Relaxed crystal structures

Ba3As14 (P21/c), relaxed in r2SCAN:
{"group": "P2_1/c", "cell": {"a": 6.901, "b": 13.8, "c": 12.399, "beta": 123.39}, "sites": [["Ba", "2a", 0, 0, 0], ["Ba", "4e", 0.1943, 0.157, 0.3837], ["As", "4e", 0.0404, 0.1465, 0.6429], ["As", "4e", 0.2579, 0.2208, 0.136], ["As", "4e", 0.2846, 0.5001, 0.1849], ["As", "4e", 0.3084, 0.0804, 0.8692], ["As", "4e", 0.3499, 0.7177, 0.7221], ["As", "4e", 0.3603, 0.6836, 0.5327], ["As", "4e", 0.3943, 0.559, 0.8204]]}

Ca3P14 (P21/c), relaxed in r2SCAN:
{"group": "P2_1/c", "cell": {"a": 6.239, "b": 12.799, "c": 11.752, "beta": 124.45}, "sites": [["Ca", "2a", 0, 0, 0], ["Ca", "4e", 0.3238, 0.1477, 0.4305], ["P", "4e", -0.0351, 0.1388, 0.6299], ["P", "4e", 0.2052, 0.2437, 0.1216], ["P", "4e", 0.176, -0.0138, 0.6778], ["P", "4e", 0.2088, 0.078, 0.8466], ["P", "4e", 0.415, 0.6868, 0.7318], ["P", "4e", 0.4224, 0.6565, 0.5507], ["P", "4e", 0.4704, 0.5246, 0.8079]]}

Sr3As14 (P21/c), relaxed in r2SCAN:
{"group": "P2_1/c", "cell": {"a": 6.739, "b": 13.523, "c": 12.096, "beta": 123.38}, "sites": [["Sr", "2a", 0, 0, 0], ["Sr", "4e", 0.2142, 0.1626, 0.3894], ["As", "4e", 0.018, 0.1439, 0.6404], ["As", "4e", 0.2442, 0.2223, 0.132], ["As", "4e", 0.2591, -0.0077, 0.6843], ["As", "4e", 0.2901, 0.078, 0.872], ["As", "4e", 0.3546, 0.7127, 0.7241], ["As", "4e", 0.3615, 0.6779, 0.529], ["As", "4e", 0.4108, 0.5492, 0.8235]]}

P (P63/mmc), relaxed in r2SCAN:
{"group": "P6_3/mmc", "cell": {"a": 3.272, "c": 11.476}, "sites": [["P", "4f", "1/3", "2/3", 0.0533]]}

Ba3As14 (P21/c), relaxed in SCAN:
{"group": "P2_1/c", "cell": {"a": 6.881, "b": 13.775, "c": 12.358, "beta": 123.6}, "sites": [["Ba", "2a", 0, 0, 0], ["Ba", "4e", 0.1918, 0.1569, 0.3817], ["As", "4e", 0.0396, 0.1453, 0.643], ["As", "4e", 0.2563, 0.2213, 0.1349], ["As", "4e", 0.2871, 0.5007, 0.1858], ["As", "4e", 0.3118, 0.0801, 0.8708], ["As", "4e", 0.349, 0.7182, 0.7221], ["As", "4e", 0.3571, 0.6847, 0.5312], ["As", "4e", 0.3929, 0.5595, 0.8208]]}
